Relaxed point defects in WSi (P213)

Each is one defect in a periodic cell, named by the atoms that it adds and removes. Nearby atoms may have rearranged, and its site needn't be the most stable one. Unless it was free, the lattice is the bulk crystal's, which may come from another functional.

Sb in place of one W atom (SbSi32W31), relaxed in r2SCAN:
64
Lattice="9.7208 0 0 0 9.7208 0 0 0 9.7208" pbc="T T T"
W 5.534 0.656 0.617
Si 6.531 3.178 0.708
Si 1.86 3.396 0.684
W 0.617 5.534 0.656
W 5.498 5.532 0.66
Si 6.562 8.02 0.736
Sb 0.803 0.803 0.803
Si 1.738 7.863 0.788
Si 7.863 0.788 1.738
W 9.084 3.108 1.714
Si 3.157 5.609 1.692
Si 8.017 5.633 1.679
W 9.101 7.984 1.745
W 4.197 3.107 1.753
W 4.224 7.935 1.783
Si 3.396 0.684 1.86
W 1.753 4.197 3.107
W 6.654 4.167 3.059
W 6.584 9.008 3.116
W 1.714 9.084 3.108
Si 5.609 1.692 3.157
Si 0.708 6.531 3.178
Si 5.595 6.503 3.174
Si 0.684 1.86 3.396
Si 4.109 4.109 4.109
Si 8.965 4.133 4.1
Si 4.1 8.965 4.133
Si 8.95 8.995 4.103
W 3.107 1.753 4.197
W 7.935 1.783 4.224
W 3.059 6.654 4.167
W 7.936 6.66 4.175
W 0.656 0.617 5.534
W 5.532 0.66 5.498
W 0.66 5.498 5.532
W 5.512 5.512 5.512
Si 1.692 3.157 5.609
Si 6.503 3.174 5.595
Si 1.679 8.017 5.633
Si 6.517 8.016 5.609
Si 3.178 0.708 6.531
Si 3.174 5.595 6.503
Si 8.016 5.609 6.517
Si 8.02 0.736 6.562
W 9.008 3.116 6.584
W 9.031 7.95 6.607
W 4.167 3.059 6.654
W 4.175 7.936 6.66
Si 0.788 1.738 7.863
W 1.783 4.224 7.935
W 6.66 4.175 7.936
W 6.607 9.031 7.95
Si 5.633 1.679 8.017
Si 5.609 6.517 8.016
Si 0.736 6.562 8.02
W 1.745 9.101 7.984
Si 4.133 4.1 8.965
Si 8.995 4.103 8.95
W 3.116 6.584 9.008
W 7.95 6.607 9.031
Si 4.103 8.95 8.995
Si 8.956 8.956 8.956
W 3.108 1.714 9.084
W 7.984 1.745 9.101

Sb in place of one Si atom (SbSi31W32), relaxed in r2SCAN:
64
Lattice="9.7208 0 0 0 9.7208 0 0 0 9.7208" pbc="T T T"
W 0.644 0.644 0.644
W 5.519 0.65 0.669
Si 1.66 3.143 0.704
Si 6.539 3.158 0.711
W 0.669 5.519 0.65
W 5.534 5.519 0.71
Si 6.556 8.029 0.744
Si 1.68 8.031 0.757
Si 3.143 0.704 1.66
Si 8.031 0.757 1.68
W 4.173 3.032 1.678
Si 3.13 5.597 1.66
Si 8.055 5.64 1.682
W 4.197 7.937 1.739
W 9.031 3.117 1.777
W 9.054 7.982 1.759
W 1.678 4.173 3.032
W 6.695 4.201 3.036
Si 0.704 1.66 3.143
Si 5.597 1.66 3.13
W 1.777 9.031 3.117
W 6.659 9.061 3.079
Si 0.711 6.539 3.158
Si 5.624 6.578 3.174
Sb 4.133 4.133 4.133
Si 4.163 8.981 4.105
Si 8.988 8.956 4.126
W 3.032 1.678 4.173
W 7.937 1.739 4.197
Si 8.981 4.105 4.163
W 7.926 6.604 4.235
W 3.036 6.695 4.201
W 0.65 0.669 5.519
W 5.519 0.71 5.534
W 0.71 5.534 5.519
Si 1.66 3.13 5.597
Si 6.578 3.174 5.624
W 5.632 5.632 5.632
Si 1.682 8.055 5.64
Si 6.583 8.102 5.604
Si 3.158 0.711 6.539
Si 8.029 0.744 6.556
Si 3.174 5.624 6.578
Si 8.102 5.604 6.583
W 4.235 7.926 6.604
W 9.068 7.96 6.626
W 4.201 3.036 6.695
W 9.061 3.079 6.659
W 1.739 4.197 7.937
W 6.604 4.235 7.926
Si 0.757 1.68 8.031
Si 0.744 6.556 8.029
W 1.759 9.054 7.982
W 6.626 9.068 7.96
Si 5.64 1.682 8.055
Si 5.604 6.583 8.102
W 3.117 1.777 9.031
Si 8.956 4.126 8.988
Si 4.105 4.163 8.981
Si 4.126 8.988 8.956
Si 8.971 8.971 8.971
W 7.982 1.759 9.054
W 7.96 6.626 9.068
W 3.079 6.659 9.061
